Relaxed structures: Fm-3m Ag(111) on P63/mmc Na3Sb(0001)

13 cells of Ag(111) on 4 of Na3Sb(0001), with [4-1-3] along [11-20]; the film is strained by +1.8% and +1.8% in the plane and −1.2% along its normal. The learned potential PET-MAD placed the film on the substrate, for up to three pairs of terminations. DFT then relaxed up to 6 Å on each side of the interface, with the rest of the substrate held and the rest of the film rigid, and the same atoms of each slab alone.

The interface (Ag65Na60Sb20), relaxed in r2SCAN+rVV10:
145
Lattice="10.5962 0 0 -5.2981 9.1766 0 0 0 48" pbc="T T F"
Na 0.008 3.063 7.451
Na 5.306 3.063 7.451
Na -2.641 7.651 7.451
Na 2.657 7.651 7.451
Sb 2.651 1.532 8.847
Sb 7.949 1.532 8.847
Sb 0.002 6.12 8.847
Sb 5.3 6.12 8.847
Na 0.004 0.002 9.007
Na 5.302 0.002 9.007
Na -2.645 4.59 9.007
Na 2.653 4.59 9.007
Na 0 3.057 10.515
Na 5.298 3.057 10.515
Na -2.649 7.646 10.515
Na 2.649 7.646 10.515
Na 2.649 1.529 12.036
Na 7.947 1.529 12.036
Na 0 6.118 12.036
Na 5.298 6.118 12.036
Na 0 0 13.603
Na 5.298 0 13.603
Sb 0 3.059 13.603
Sb 5.298 3.059 13.603
Na -2.649 4.588 13.603
Na 2.649 4.588 13.603
Sb -2.649 7.647 13.603
Sb 2.649 7.647 13.603
Na 2.649 1.529 15.171
Na 7.947 1.529 15.171
Na 0 6.118 15.171
Na 5.298 6.118 15.171
Na 0 3.059 16.749
Na 5.298 3.059 16.749
Na -2.649 7.647 16.749
Na 2.649 7.647 16.749
Na 0 0 18.317
Na 5.298 0 18.317
Sb 2.649 1.529 18.317
Sb 7.947 1.529 18.317
Na -2.649 4.588 18.317
Na 2.649 4.588 18.317
Sb 0 6.118 18.317
Sb 5.298 6.118 18.317
Na 0 3.059 19.884
Na 5.298 3.059 19.884
Na -2.649 7.647 19.884
Na 2.649 7.647 19.884
Na 2.649 1.529 21.463
Na 7.947 1.529 21.463
Na 0 6.118 21.463
Na 5.298 6.118 21.463
Na 0 0 23.03
Na 5.298 0 23.03
Sb 0 3.059 23.03
Sb 5.298 3.059 23.03
Na -2.649 4.588 23.03
Na 2.649 4.588 23.03
Sb -2.649 7.647 23.03
Sb 2.649 7.647 23.03
Na 2.642 1.541 24.613
Na 7.943 1.531 24.643
Na -0.014 6.124 24.631
Na 5.308 6.12 24.627
Na 0.004 3.062 26.117
Na 5.256 3.085 26.098
Na 2.67 7.63 26.094
Na -2.659 7.675 26.1
Sb 2.647 1.564 27.785
Sb -0.019 6.141 27.831
Sb 5.282 6.138 27.838
Sb 7.949 1.544 27.853
Na 0.011 0.046 28.235
Na 5.258 0.013 28.163
Na 2.65 4.625 28.277
Na 7.942 4.582 28.311
Na 2.653 7.738 28.946
Na 0.052 3.096 29.008
Na 5.273 3.071 28.959
Na -2.716 7.618 28.965
Ag -0.383 6.52 30.908
Ag 8.561 0.914 31.016
Ag 3.607 2.28 31.209
Ag 4.469 5.139 31.15
Ag 5.281 7.929 31.23
Ag 5.722 0.182 31.298
Ag 0.81 1.525 31.313
Ag 1.631 4.406 31.325
Ag -3.283 5.814 31.308
Ag 6.577 2.994 31.392
Ag -1.263 3.769 31.395
Ag -2.396 8.687 31.431
Ag 2.412 7.191 31.514
Ag 4.859 3.464 33.541
Ag 4.094 0.688 33.618
Ag 6.963 1.306 33.587
Ag -0.839 2.036 33.561
Ag 2.015 2.727 33.593
Ag 7.718 4.177 33.646
Ag 0.011 4.91 33.588
Ag 2.877 5.533 33.628
Ag 5.671 6.281 33.576
Ag -2.02 6.95 33.561
Ag 0.73 7.687 33.598
Ag 3.685 8.449 33.577
Ag -4.092 9.076 33.61
Ag 10.19 0.403 35.894
Ag 2.447 1.109 35.894
Ag 5.3 1.815 35.894
Ag 8.153 2.521 35.894
Ag 0.409 3.226 35.894
Ag 3.262 3.932 35.894
Ag 6.115 4.638 35.894
Ag -1.629 5.344 35.894
Ag 1.224 6.05 35.894
Ag 4.077 6.756 35.894
Ag -3.666 7.462 35.894
Ag -0.813 8.168 35.894
Ag 2.039 8.873 35.894
Ag 5.711 0.167 38.21
Ag 8.564 0.873 38.21
Ag 0.821 1.579 38.21
Ag 3.673 2.284 38.21
Ag 6.526 2.99 38.21
Ag -1.217 3.696 38.21
Ag 1.636 4.402 38.21
Ag 4.488 5.108 38.21
Ag -3.255 5.814 38.21
Ag -0.402 6.52 38.21
Ag 2.451 7.226 38.21
Ag 5.304 7.932 38.21
Ag -2.44 8.637 38.21
Ag 4.079 0.639 40.533
Ag 6.932 1.345 40.533
Ag -0.812 2.05 40.533
Ag 2.041 2.756 40.533
Ag 4.894 3.462 40.533
Ag 7.747 4.168 40.533
Ag 0.003 4.874 40.533
Ag 2.856 5.58 40.533
Ag 5.709 6.286 40.533
Ag -2.034 6.992 40.533
Ag 0.819 7.698 40.533
Ag 3.672 8.403 40.533
Ag -4.072 9.109 40.533

The strained slab of Fm-3m Ag(111) alone (Ag65), relaxed in r2SCAN+rVV10:
65
Lattice="10.5962 0 0 -5.2981 9.1766 0 0 0 22.4" pbc="T T F"
Ag 5.695 0.175 6.597
Ag 8.55 0.879 6.598
Ag 0.807 1.587 6.597
Ag 3.658 2.294 6.597
Ag 6.512 2.998 6.597
Ag -1.231 3.704 6.597
Ag 1.621 4.413 6.597
Ag 4.472 5.118 6.597
Ag -3.269 5.821 6.597
Ag -0.417 6.528 6.596
Ag 2.435 7.236 6.597
Ag 5.291 7.94 6.597
Ag -2.454 8.646 6.597
Ag 4.064 0.638 8.893
Ag 6.917 1.343 8.893
Ag -0.826 2.05 8.893
Ag 2.026 2.756 8.893
Ag 4.879 3.461 8.893
Ag 7.732 4.167 8.893
Ag -0.012 4.873 8.893
Ag 2.842 5.58 8.893
Ag 5.694 6.285 8.893
Ag -2.05 6.991 8.893
Ag 0.803 7.696 8.893
Ag 3.658 8.402 8.894
Ag -4.086 9.109 8.893
Ag 10.181 0.402 11.197
Ag 2.438 1.108 11.197
Ag 5.291 1.814 11.197
Ag 8.143 2.52 11.197
Ag 0.4 3.226 11.197
Ag 3.253 3.932 11.197
Ag 6.106 4.638 11.197
Ag -1.638 5.344 11.197
Ag 1.215 6.05 11.197
Ag 4.068 6.755 11.197
Ag -3.675 7.461 11.197
Ag -0.823 8.167 11.197
Ag 2.03 8.873 11.197
Ag 5.702 0.166 13.513
Ag 8.555 0.872 13.513
Ag 0.811 1.578 13.513
Ag 3.664 2.284 13.513
Ag 6.517 2.99 13.513
Ag -1.226 3.696 13.513
Ag 1.626 4.402 13.513
Ag 4.479 5.108 13.513
Ag -3.264 5.814 13.513
Ag -0.411 6.519 13.513
Ag 2.442 7.225 13.513
Ag 5.294 7.931 13.513
Ag -2.449 8.637 13.513
Ag 4.07 0.638 15.836
Ag 6.923 1.344 15.836
Ag -0.821 2.05 15.836
Ag 2.032 2.756 15.836
Ag 4.885 3.462 15.836
Ag 7.738 4.168 15.836
Ag -0.006 4.874 15.836
Ag 2.847 5.58 15.836
Ag 5.7 6.285 15.836
Ag -2.043 6.991 15.836
Ag 0.809 7.697 15.836
Ag 3.662 8.403 15.836
Ag -4.081 9.109 15.836
